Relaxed structures: P4/nmm LaCuOSe(101) on Fd-3m Si(100)

3 cells of LaCuOSe(101) on 8 of Si(100), with [1-1-1] along [010]; the film is strained by +4.8% and −3.6% in the plane and −0.1% along its normal. The learned potential PET-MAD placed the film on the substrate, for up to three pairs of terminations. DFT then relaxed up to 6 Å on each side of the interface, with the rest of the substrate held and the rest of the film rigid, and the same atoms of each slab alone.

The interface (30 Cu, 16 H, 30 La, 30 O, 30 Se and 136 Si atoms), relaxed in r2SCAN+rVV10:
272
Lattice="-7.6806 7.6806 0 -3.8403 -11.5209 0 0 0 56" pbc="T T F"
H -5.758 -6.021 7.065
H -9.598 -2.181 7.065
H -5.758 -2.181 7.065
H -1.917 -2.181 7.065
H -9.598 1.66 7.065
H -5.758 1.66 7.065
H -1.917 1.659 7.065
H -5.758 5.5 7.065
H -5.766 -7.83 8.215
H -9.606 -3.99 8.215
H -5.766 -3.99 8.215
H -1.926 -3.99 8.215
H -9.606 -0.15 8.215
H -5.766 -0.15 8.215
H -1.926 -0.15 8.215
H -5.766 3.691 8.215
Si -5.761 -9.298 8.439
Si -9.601 -5.457 8.439
Si -5.761 -5.457 8.439
Si -1.92 -5.457 8.439
Si -9.601 -1.617 8.439
Si -5.761 -1.617 8.439
Si -1.92 -1.617 8.439
Si -5.761 2.223 8.439
Si -3.842 -9.625 9.73
Si -7.682 -5.785 9.73
Si -3.842 -5.785 9.73
Si -7.682 -1.945 9.73
Si -3.842 -1.945 9.73
Si -7.682 1.895 9.73
Si -3.842 1.896 9.73
Si -7.682 5.736 9.73
Si -3.84 -7.703 11.087
Si -7.68 -3.863 11.087
Si -3.84 -3.863 11.087
Si -7.68 -0.022 11.087
Si -3.84 -0.022 11.087
Si -7.68 3.818 11.087
Si -3.84 3.818 11.087
Si -7.68 7.658 11.087
Si -5.761 -7.679 12.443
Si -9.601 -3.838 12.443
Si -5.761 -3.838 12.443
Si -1.921 -3.838 12.443
Si -9.601 0.002 12.443
Si -5.761 0.002 12.443
Si -1.92 0.002 12.443
Si -5.761 3.842 12.443
Si -5.76 -5.76 13.797
Si -1.92 -5.76 13.797
Si -9.601 -1.92 13.797
Si -5.76 -1.92 13.797
Si -1.92 -1.92 13.797
Si -5.76 1.92 13.797
Si -1.92 1.92 13.797
Si -5.76 5.76 13.797
Si -3.84 -9.601 15.155
Si -7.681 -5.76 15.155
Si -3.84 -5.76 15.155
Si -7.681 -1.92 15.155
Si -3.84 -1.92 15.155
Si -7.681 1.92 15.155
Si -3.84 1.92 15.155
Si -7.681 5.76 15.155
Si -3.84 -7.681 16.513
Si -7.681 -3.84 16.513
Si -3.84 -3.84 16.513
Si -7.681 0 16.513
Si -3.84 0 16.513
Si 0 0 16.513
Si -7.681 3.84 16.513
Si -3.84 3.84 16.513
Si -5.76 -7.681 17.871
Si -9.601 -3.84 17.871
Si -5.76 -3.84 17.871
Si -1.92 -3.84 17.871
Si -9.601 0 17.871
Si -5.76 0 17.871
Si -1.92 0 17.871
Si -5.76 3.84 17.871
Si -5.76 -5.76 19.228
Si -1.92 -5.76 19.228
Si -9.601 -1.92 19.228
Si -5.76 -1.92 19.228
Si -1.92 -1.92 19.228
Si -5.76 1.92 19.228
Si -1.92 1.92 19.228
Si -5.76 5.76 19.228
Si -3.84 -9.601 20.586
Si -7.681 -5.76 20.586
Si -3.84 -5.76 20.586
Si -7.681 -1.92 20.586
Si -3.84 -1.92 20.586
Si -7.681 1.92 20.586
Si -3.84 1.92 20.586
Si -7.681 5.76 20.586
Si -3.84 -7.681 21.944
Si -7.681 -3.84 21.944
Si -3.84 -3.84 21.944
Si -7.681 0 21.944
Si -3.84 0 21.944
Si 0 0 21.944
Si -7.681 3.84 21.944
Si -3.84 3.84 21.944
Si -5.76 -7.681 23.302
Si -9.601 -3.84 23.302
Si -5.76 -3.84 23.302
Si -1.92 -3.84 23.302
Si -9.601 0 23.302
Si -5.76 0 23.302
Si -1.92 0 23.302
Si -5.76 3.84 23.302
Si -5.76 -5.76 24.659
Si -1.92 -5.76 24.659
Si -9.601 -1.92 24.659
Si -5.76 -1.92 24.659
Si -1.92 -1.92 24.659
Si -5.76 1.92 24.659
Si -1.92 1.92 24.659
Si -5.76 5.76 24.659
Si -7.689 1.933 25.938
Si -3.841 -9.566 26.038
Si -7.69 -5.869 26.041
Si -3.821 -5.765 26.046
Si -7.705 -1.983 25.99
Si -3.835 -1.862 26.006
Si -7.666 5.836 26.019
Si -3.833 1.919 26.084
Si -7.766 -0.003 27.213
Si -7.623 3.86 27.24
Si -7.775 -3.936 27.33
Si -3.809 -3.775 27.312
Si -3.823 -11.444 27.451
Si -3.764 -7.684 27.463
Si -3.885 -0.004 27.468
Si -3.871 3.781 27.557
Si -5.789 -3.84 28.538
Si -1.827 -3.881 28.582
Si -5.952 0.136 28.617
Si -5.673 -7.661 28.841
Si -1.929 -0.098 28.845
Si -9.473 0.009 28.813
Si -5.907 3.774 28.833
Si -9.591 -3.847 28.862
Si -6.473 -1.88 29.635
Si -5.18 -5.603 29.898
Si -1.166 -2.106 29.98
Si -9.07 2 30.005
Si -6.698 1.878 30.072
Si -6.385 5.724 30.105
Si -5.61 -9.679 30.168
Si -8.882 -1.934 30.153
Se -3.746 2.458 31.361
O -4.635 -10.05 31.489
O -1.785 -2.406 31.537
Se -5.034 -1.432 31.555
Se -6.711 -5.012 31.659
Cu -7.312 -2.527 31.83
Cu -8.833 -6.095 31.87
Cu -5.787 1.163 32.03
La -3.467 -4.275 32.051
O -3.379 -6.494 32.292
La -2.448 -0.253 32.492
La -5.035 -7.787 32.65
La -10.311 -3.259 33.031
La -9.024 0.53 32.983
La -7.666 4.371 33.093
O -0.505 -0.956 33.55
O -3.054 -8.799 33.626
O -1.661 -4.795 33.558
Cu -4.215 2.839 33.818
Cu -5.606 -0.918 33.861
Cu -6.744 -4.779 34.095
Se -8.68 -6.339 34.331
Se -7.478 -2.423 34.353
Se -6.12 1.427 34.413
Se -3.502 -1.956 34.903
Se -4.77 -5.771 35.042
Se -2.231 1.85 34.964
O -9.246 0.566 35.431
O -7.952 4.431 35.448
O -10.52 -3.311 35.45
Cu -6.702 -7.252 35.589
Cu -5.441 -3.262 35.59
Cu -4.148 0.374 35.585
La -3.223 -8.681 36.002
La -1.953 -4.837 35.952
La -0.684 -0.981 36.015
La -8.696 -3.968 36.843
La -7.416 -0.128 36.843
La -6.136 3.713 36.843
Cu -5.247 -5.422 37.358
O -9.108 -1.681 37.364
Cu -3.967 -1.582 37.358
O -7.828 2.16 37.364
Cu -2.687 2.258 37.358
O -6.548 6 37.364
Se -7.131 -6.891 37.992
Se -5.851 -3.051 37.992
Se -4.571 0.79 37.992
Se -4.546 -10.241 38.575
Se -3.266 -6.401 38.575
Se -1.985 -2.56 38.575
Cu -5.152 -7.868 39.208
Cu -3.872 -4.028 39.208
O -8.966 -3.932 39.199
Cu -2.592 -0.187 39.208
O -7.686 -0.092 39.199
O -6.406 3.749 39.199
La -9.377 -1.645 39.722
La -8.097 2.195 39.722
La -6.817 6.036 39.722
La -7.119 -4.644 40.511
La -5.839 -0.804 40.511
La -4.559 3.037 40.511
Cu -4.95 -9.938 41.025
O -8.812 -6.197 41.032
Cu -3.67 -6.098 41.025
O -7.532 -2.356 41.032
Cu -2.39 -2.258 41.025
O -6.252 1.484 41.032
Se -5.555 -7.567 41.66
Se -4.274 -3.726 41.66
Se -2.994 0.114 41.66
Se -10.649 -3.236 42.243
Se -9.369 0.604 42.243
Se -8.089 4.444 42.243
Cu -3.576 -8.544 42.875
Cu -2.296 -4.704 42.875
O -7.389 -4.608 42.867
Cu -1.016 -0.863 42.875
O -6.109 -0.767 42.867
O -4.829 3.073 42.867
La -9.081 -6.161 43.39
La -7.801 -2.321 43.39
La -6.521 1.519 43.39
La -5.542 -5.3 44.161
La -4.262 -1.46 44.161
La -2.982 2.38 44.161
O -7.21 -6.862 44.712
O -5.93 -3.021 44.712
Cu -11.051 -2.915 44.71
O -4.65 0.819 44.712
Cu -9.771 0.925 44.71
Cu -8.491 4.766 44.71
Se -4.022 -8.215 45.313
Se -2.742 -4.375 45.313
Se -1.462 -0.535 45.313
Se -9.037 -3.969 45.832
Se -7.757 -0.129 45.832
Se -6.477 3.712 45.832
Cu -9.754 -1.477 46.484
Cu -8.473 2.363 46.484
Cu -7.193 6.204 46.484
O -5.858 -5.208 46.566
O -4.578 -1.368 46.566
O -3.297 2.472 46.566
La -7.49 -6.791 47.028
La -6.21 -2.95 47.028
La -4.93 0.89 47.028
La -5.284 -9.675 47.906
La -4.004 -5.834 47.906
La -2.724 -1.994 47.906
Cu -10.02 -3.488 47.994
Cu -8.74 0.352 47.994
Cu -7.46 4.192 47.994
O -5.661 -7.43 48.327
O -4.381 -3.59 48.327
O -3.101 0.251 48.327
Se -10.049 -1.349 48.968
Se -8.769 2.492 48.968
Se -7.489 6.332 48.968

The strained slab of P4/nmm LaCuOSe(101) alone (30 Cu, 30 La, 30 O and 30 Se atoms), relaxed in r2SCAN+rVV10:
120
Lattice="-7.6806 7.6806 0 -3.8403 -11.5209 0 0 0 30.72" pbc="T T F"
Se -6.482 -5.02 6.525
Se -5.202 -1.179 6.525
Se -3.922 2.661 6.525
O -4.439 -10.366 7.117
O -3.159 -6.526 7.117
O -1.879 -2.686 7.117
La -4.827 -8.112 7.526
Cu -7.778 -6.738 7.543
La -3.547 -4.271 7.526
Cu -6.498 -2.897 7.543
La -2.267 -0.431 7.526
Cu -5.218 0.943 7.543
La -10.308 -3.321 8.448
La -9.028 0.52 8.448
La -7.747 4.36 8.448
O -2.988 -8.736 8.895
O -1.708 -4.896 8.895
O -0.428 -1.056 8.895
Cu -6.692 -4.926 8.973
Cu -5.412 -1.085 8.973
Cu -4.132 2.755 8.973
Se -8.776 -6.108 9.644
Se -7.496 -2.268 9.644
Se -6.216 1.573 9.644
Se -4.801 -5.779 10.191
Se -3.521 -1.939 10.191
Se -2.241 1.901 10.191
Cu -6.788 -7.239 10.725
Cu -5.508 -3.399 10.725
Cu -4.228 0.441 10.725
O -10.594 -3.247 10.758
O -9.314 0.593 10.758
O -8.034 4.433 10.758
La -3.304 -8.643 11.309
La -2.024 -4.803 11.309
La -0.744 -0.963 11.309
La -8.713 -3.954 12.085
La -7.433 -0.114 12.085
La -6.153 3.726 12.085
Cu -5.264 -5.409 12.599
O -9.126 -1.667 12.606
Cu -3.984 -1.569 12.599
O -7.846 2.173 12.606
Cu -2.704 2.272 12.599
O -6.566 6.014 12.606
Se -7.149 -6.877 13.234
Se -5.869 -3.037 13.234
Se -4.589 0.803 13.234
Se -4.563 -10.228 13.817
Se -3.283 -6.387 13.817
Se -2.003 -2.547 13.817
Cu -5.17 -7.854 14.449
Cu -3.89 -4.014 14.449
O -8.983 -3.918 14.441
Cu -2.61 -0.174 14.449
O -7.703 -0.078 14.441
O -6.423 3.762 14.441
La -9.395 -1.631 14.964
La -8.115 2.209 14.964
La -6.835 6.049 14.964
La -7.137 -4.63 15.753
La -5.856 -0.79 15.753
La -4.576 3.05 15.753
Cu -4.968 -9.925 16.267
O -8.829 -6.183 16.274
Cu -3.688 -6.085 16.267
O -7.549 -2.343 16.274
Cu -2.408 -2.244 16.267
O -6.269 1.498 16.274
Se -5.572 -7.553 16.901
Se -4.292 -3.713 16.901
Se -3.012 0.127 16.901
Se -10.667 -3.223 17.484
Se -9.387 0.618 17.484
Se -8.107 4.458 17.484
Cu -3.593 -8.53 18.117
Cu -2.313 -4.69 18.117
O -7.407 -4.594 18.109
O -6.126 -0.754 18.109
Cu -1.033 -0.85 18.117
O -4.846 3.086 18.109
La -9.098 -6.148 18.632
La -7.818 -2.307 18.632
La -6.538 1.533 18.632
La -5.559 -5.287 19.402
La -4.279 -1.447 19.402
La -2.999 2.394 19.402
O -7.228 -6.848 19.953
O -5.947 -3.008 19.953
Cu -11.068 -2.901 19.952
O -4.667 0.833 19.953
Cu -9.788 0.939 19.952
Cu -8.508 4.779 19.952
Se -4.039 -8.202 20.555
Se -2.759 -4.361 20.555
Se -1.479 -0.521 20.555
Se -9.055 -3.955 21.074
Se -7.774 -0.115 21.074
Se -6.494 3.725 21.074
Cu -9.771 -1.464 21.726
Cu -8.491 2.377 21.726
Cu -7.211 6.217 21.726
O -5.875 -5.195 21.808
O -4.595 -1.355 21.808
O -3.315 2.486 21.808
La -7.508 -6.777 22.27
La -6.228 -2.937 22.27
La -4.948 0.903 22.27
La -5.301 -9.661 23.148
La -4.021 -5.821 23.148
La -2.741 -1.981 23.148
Cu -10.037 -3.475 23.235
Cu -8.757 0.366 23.235
Cu -7.477 4.206 23.235
O -5.679 -7.416 23.569
O -4.399 -3.576 23.569
O -3.119 0.264 23.569
Se -10.067 -1.335 24.209
Se -8.787 2.505 24.209
Se -7.507 6.345 24.209

The interface (30 Cu, 16 H, 30 La, 30 O, 30 Se and 136 Si atoms), relaxed in r2SCAN+rVV10:
272
Lattice="-7.6806 7.6806 0 -3.8403 -11.5209 0 0 0 56" pbc="T T F"
H -5.758 -6.021 7.031
H -9.598 -2.181 7.031
H -5.758 -2.181 7.031
H -1.917 -2.181 7.031
H -9.598 1.66 7.031
H -5.758 1.66 7.031
H -1.917 1.659 7.031
H -5.758 5.5 7.031
H -5.766 -7.83 8.181
H -9.606 -3.99 8.181
H -5.766 -3.99 8.181
H -1.926 -3.99 8.181
H -9.606 -0.15 8.181
H -5.766 -0.15 8.181
H -1.926 -0.15 8.181
H -5.766 3.691 8.181
Si -5.761 -9.298 8.405
Si -9.601 -5.457 8.405
Si -5.761 -5.457 8.405
Si -1.92 -5.457 8.405
Si -9.601 -1.617 8.405
Si -5.761 -1.617 8.405
Si -1.92 -1.617 8.405
Si -5.761 2.223 8.405
Si -3.842 -9.625 9.696
Si -7.682 -5.785 9.696
Si -3.842 -5.785 9.696
Si -7.682 -1.945 9.696
Si -3.842 -1.945 9.696
Si -7.682 1.895 9.696
Si -3.842 1.896 9.696
Si -7.682 5.736 9.696
Si -3.84 -7.703 11.052
Si -7.68 -3.863 11.052
Si -3.84 -3.863 11.052
Si -7.68 -0.022 11.052
Si -3.84 -0.022 11.052
Si -7.68 3.818 11.052
Si -3.84 3.818 11.052
Si -7.68 7.658 11.052
Si -5.761 -7.679 12.408
Si -9.601 -3.838 12.408
Si -5.761 -3.838 12.408
Si -1.921 -3.838 12.408
Si -9.601 0.002 12.408
Si -5.761 0.002 12.408
Si -1.92 0.002 12.408
Si -5.761 3.842 12.408
Si -5.76 -5.76 13.763
Si -1.92 -5.76 13.763
Si -9.601 -1.92 13.763
Si -5.76 -1.92 13.763
Si -1.92 -1.92 13.763
Si -5.76 1.92 13.763
Si -1.92 1.92 13.763
Si -5.76 5.76 13.763
Si -3.84 -9.601 15.12
Si -7.681 -5.76 15.12
Si -3.84 -5.76 15.12
Si -7.681 -1.92 15.12
Si -3.84 -1.92 15.12
Si -7.681 1.92 15.12
Si -3.84 1.92 15.12
Si -7.681 5.76 15.12
Si -3.84 -7.681 16.478
Si -7.681 -3.84 16.478
Si -3.84 -3.84 16.478
Si -7.681 0 16.478
Si -3.84 0 16.478
Si 0 0 16.478
Si -7.681 3.84 16.478
Si -3.84 3.84 16.478
Si -5.76 -7.681 17.836
Si -9.601 -3.84 17.836
Si -5.76 -3.84 17.836
Si -1.92 -3.84 17.836
Si -9.601 0 17.836
Si -5.76 0 17.836
Si -1.92 0 17.836
Si -5.76 3.84 17.836
Si -5.76 -5.76 19.194
Si -1.92 -5.76 19.194
Si -9.601 -1.92 19.194
Si -5.76 -1.92 19.194
Si -1.92 -1.92 19.194
Si -5.76 1.92 19.194
Si -1.92 1.92 19.194
Si -5.76 5.76 19.194
Si -3.84 -9.601 20.551
Si -7.681 -5.76 20.551
Si -3.84 -5.76 20.551
Si -7.681 -1.92 20.551
Si -3.84 -1.92 20.551
Si -7.681 1.92 20.551
Si -3.84 1.92 20.551
Si -7.681 5.76 20.551
Si -3.84 -7.681 21.909
Si -7.681 -3.84 21.909
Si -3.84 -3.84 21.909
Si -7.681 0 21.909
Si -3.84 0 21.909
Si 0 0 21.909
Si -7.681 3.84 21.909
Si -3.84 3.84 21.909
Si -5.76 -7.681 23.267
Si -9.601 -3.84 23.267
Si -5.76 -3.84 23.267
Si -1.92 -3.84 23.267
Si -9.601 0 23.267
Si -5.76 0 23.267
Si -1.92 0 23.267
Si -5.76 3.84 23.267
Si -5.76 -5.76 24.625
Si -1.92 -5.76 24.625
Si -9.601 -1.92 24.625
Si -5.76 -1.92 24.625
Si -1.92 -1.92 24.625
Si -5.76 1.92 24.625
Si -1.92 1.92 24.625
Si -5.76 5.76 24.625
Si -3.831 -5.783 25.902
Si -3.832 -1.843 25.936
Si -3.83 -9.682 25.983
Si -7.683 -1.935 26.024
Si -7.695 1.908 26.041
Si -3.84 2.022 25.976
Si -7.671 5.695 25.969
Si -7.704 -5.749 26.056
Si -3.809 -7.703 27.223
Si -3.746 -3.824 27.165
Si -3.845 0.102 27.29
Si -7.648 7.565 27.347
Si -7.73 -0.035 27.407
Si -7.675 3.841 27.422
Si -7.745 -3.826 27.463
Si -3.875 3.874 27.483
Si -5.639 -3.952 28.563
Si -1.928 -0.044 28.623
Si -5.643 -7.598 28.662
Si -1.978 -3.763 28.699
Si -5.78 0.15 28.698
Si -9.701 -0.01 28.751
Si -9.685 -3.932 28.915
Si -5.821 3.846 28.904
Si -4.777 -1.916 29.132
Si -5.137 -9.609 29.716
Si -4.88 -5.745 29.913
Si -2.412 -5.71 29.901
Si -10.502 -1.92 29.894
Si -2.524 -1.855 29.975
Si -6.635 1.941 30.2
Si -6.124 5.72 30.43
La -7.053 -3.991 31.531
La -3.904 3.377 31.534
O -8.693 -5.858 31.584
O -5.809 1.892 31.688
Cu -4.313 -9.67 31.848
La -5.306 -0.553 31.784
Cu -3.516 -5.626 31.926
O -7.12 -1.863 32.059
Cu -2.216 -1.714 32.235
Se -4.101 -3.276 32.812
Se -2.628 0.709 32.828
Se -5.22 -7.137 32.882
Se -9.201 1.157 33.232
Se -7.913 4.944 33.259
Se -10.368 -2.803 33.361
O -4.62 3.568 33.715
O -7.306 -4.167 33.794
O -5.939 -0.174 33.947
Cu -3.235 -8.14 33.977
Cu -2.068 -4.242 33.95
Cu -0.703 -0.438 34.013
La -6.373 2.087 34.346
La -8.975 -5.688 34.362
La -7.663 -1.754 34.373
La -5.419 -4.801 35.209
La -6.637 -8.645 35.251
La -4.083 -0.956 35.279
Cu -9.578 1.454 35.637
O -7.163 -6.341 35.716
O -5.85 -2.49 35.719
Cu -10.89 -2.347 35.741
O -4.566 1.39 35.728
Cu -8.32 5.28 35.681
Se -3.811 -7.662 36.412
Se -2.547 -3.831 36.394
Se -1.26 0.008 36.415
Se -8.943 -3.368 36.946
Se -7.663 0.472 36.946
Se -6.383 4.312 36.946
O -5.682 -4.74 37.571
Cu -9.55 -0.995 37.579
O -4.402 -0.899 37.571
Cu -8.27 2.845 37.579
O -3.122 2.941 37.571
Cu -6.989 6.686 37.579
La -7.374 -6.293 38.094
La -6.094 -2.453 38.094
La -4.814 1.388 38.094
La -5.116 -9.292 38.883
La -3.836 -5.451 38.883
La -2.555 -1.611 38.883
O -5.528 -7.004 39.404
O -4.248 -3.164 39.404
Cu -9.347 -3.065 39.397
O -2.968 0.677 39.404
Cu -8.067 0.775 39.397
Cu -6.787 4.615 39.397
Se -9.952 -0.694 40.031
Se -8.672 3.147 40.031
Se -7.392 6.987 40.031
Se -7.366 -4.044 40.614
Se -6.086 -0.204 40.614
Se -4.806 3.637 40.614
O -5.386 -9.256 41.239
Cu -9.253 -5.511 41.247
O -4.106 -5.415 41.239
Cu -7.973 -1.671 41.247
O -2.826 -1.575 41.239
Cu -6.693 2.17 41.247
La -5.797 -6.969 41.761
La -4.517 -3.128 41.761
La -3.237 0.712 41.761
La -3.539 -9.967 42.55
La -2.259 -6.127 42.55
La -0.979 -2.287 42.55
O -3.951 -7.68 43.071
O -2.671 -3.84 43.071
Cu -7.77 -3.741 43.065
O -1.391 0.001 43.071
Cu -6.49 0.099 43.065
Cu -5.21 3.939 43.065
Se -9.655 -5.21 43.699
Se -8.375 -1.369 43.699
Se -7.095 2.471 43.699
Se -5.801 -4.747 44.26
Se -4.521 -0.907 44.26
Se -3.241 2.933 44.26
O -3.818 -9.919 44.912
O -2.538 -6.078 44.912
O -1.258 -2.238 44.912
Cu -7.718 -6.191 44.978
Cu -6.438 -2.351 44.978
Cu -5.158 1.489 44.978
La -4.252 -7.629 45.367
La -2.972 -3.789 45.367
La -1.692 0.051 45.367
La -9.625 -2.946 46.264
La -8.345 0.895 46.264
La -7.065 4.735 46.264
Cu -6.476 -4.381 46.601
Cu -5.196 -0.54 46.601
Cu -3.916 3.3 46.601
O -10.086 -0.629 46.725
O -8.806 3.212 46.725
O -7.526 7.052 46.725
Se -8.223 -5.86 47.412
Se -6.943 -2.02 47.412
Se -5.663 1.821 47.412
Cu -6.13 -6.837 47.958
Cu -4.85 -2.997 47.958
Cu -3.57 0.843 47.958
Se -5.59 -9.157 48.128
Se -4.31 -5.317 48.128
Se -3.03 -1.476 48.128
O -10.149 -2.746 48.642
O -8.869 1.094 48.642
O -7.589 4.934 48.642
La -2.744 -8.204 48.897
La -1.464 -4.364 48.897
La -0.184 -0.524 48.897

The strained slab of P4/nmm LaCuOSe(101) alone (30 Cu, 30 La, 30 O and 30 Se atoms), relaxed in r2SCAN+rVV10:
120
Lattice="-7.6806 7.6806 0 -3.8403 -11.5209 0 0 0 30.24" pbc="T T F"
La -6.642 -4.171 6.514
La -5.364 -0.331 6.513
La -4.08 3.507 6.514
O -8.196 -5.788 6.749
O -6.92 -1.946 6.749
O -5.638 1.895 6.749
Se -5.084 -7.051 7.342
Se -3.806 -3.209 7.339
Se -2.527 0.63 7.336
Cu -4.55 -9.37 7.508
Cu -3.268 -5.524 7.509
Cu -1.989 -1.685 7.507
Se -10.159 -2.692 8.045
Se -8.879 1.148 8.045
Se -7.599 4.989 8.044
O -7.003 -4.06 8.691
O -5.723 -0.22 8.691
O -4.442 3.62 8.691
Cu -2.962 -7.98 8.865
Cu -1.67 -4.146 8.871
Cu -0.391 -0.307 8.871
La -8.737 -5.583 9.161
La -7.459 -1.742 9.162
La -6.177 2.098 9.162
La -6.422 -8.587 10.061
La -5.143 -4.746 10.061
La -3.863 -0.906 10.061
O -6.87 -6.29 10.521
O -5.59 -2.449 10.521
Cu -10.64 -2.326 10.465
O -4.309 1.391 10.521
Cu -9.359 1.509 10.466
Cu -8.079 5.349 10.466
Se -3.603 -7.608 11.207
Se -2.324 -3.768 11.207
Se -1.043 0.073 11.206
Se -8.711 -3.319 11.749
Se -7.431 0.521 11.749
Se -6.15 4.362 11.749
O -6.73 -8.531 12.373
O -5.45 -4.691 12.373
Cu -9.317 -0.946 12.381
O -4.17 -0.85 12.373
Cu -8.037 2.894 12.381
Cu -6.757 6.735 12.381
La -7.142 -6.244 12.896
La -5.862 -2.404 12.896
La -4.582 1.437 12.896
La -4.883 -9.243 13.685
La -3.603 -5.402 13.685
La -2.323 -1.562 13.685
O -5.296 -6.955 14.206
O -4.016 -3.115 14.206
Cu -9.115 -3.017 14.199
O -2.736 0.726 14.206
Cu -7.835 0.824 14.199
Cu -6.555 4.664 14.199
Se -9.72 -0.645 14.833
Se -8.439 3.196 14.833
Se -7.159 7.036 14.833
Se -7.134 -3.995 15.416
Se -5.854 -0.154 15.416
Se -4.574 3.686 15.416
O -5.154 -9.207 16.041
Cu -9.021 -5.462 16.049
O -3.873 -5.366 16.041
Cu -7.741 -1.622 16.049
O -2.593 -1.526 16.041
Cu -6.46 2.219 16.049
La -5.565 -6.92 16.564
La -4.285 -3.079 16.564
La -3.005 0.761 16.564
La -3.307 -9.918 17.353
La -2.027 -6.078 17.353
La -0.747 -2.238 17.353
O -3.719 -7.631 17.874
O -2.439 -3.791 17.874
Cu -7.538 -3.692 17.867
O -1.159 0.05 17.874
Cu -6.258 0.148 17.867
Cu -4.978 3.988 17.867
Se -9.423 -5.161 18.501
Se -8.143 -1.32 18.501
Se -6.863 2.52 18.501
Se -5.569 -4.698 19.062
Se -4.289 -0.858 19.062
Se -3.009 2.982 19.062
O -3.586 -9.87 19.715
O -2.306 -6.029 19.715
O -1.026 -2.189 19.715
Cu -7.486 -6.142 19.78
Cu -6.206 -2.302 19.78
Cu -4.926 1.538 19.78
La -4.02 -7.58 20.169
La -2.74 -3.74 20.169
La -1.46 0.101 20.169
La -9.393 -2.897 21.067
La -8.113 0.944 21.067
La -6.833 4.784 21.067
Cu -6.244 -4.332 21.403
Cu -4.964 -0.491 21.403
Cu -3.684 3.349 21.403
O -9.854 -0.58 21.528
O -8.574 3.26 21.528
O -7.294 7.101 21.528
Se -7.991 -5.811 22.214
Se -6.711 -1.971 22.214
Se -5.431 1.87 22.214
Cu -5.898 -6.788 22.761
Cu -4.618 -2.948 22.761
Cu -3.338 0.892 22.761
Se -5.358 -9.108 22.93
Se -4.078 -5.268 22.93
Se -2.797 -1.427 22.93
O -9.917 -2.697 23.444
O -8.637 1.143 23.444
O -7.357 4.983 23.444
La -10.193 -0.475 23.699
La -8.913 3.365 23.699
La -7.633 7.206 23.699
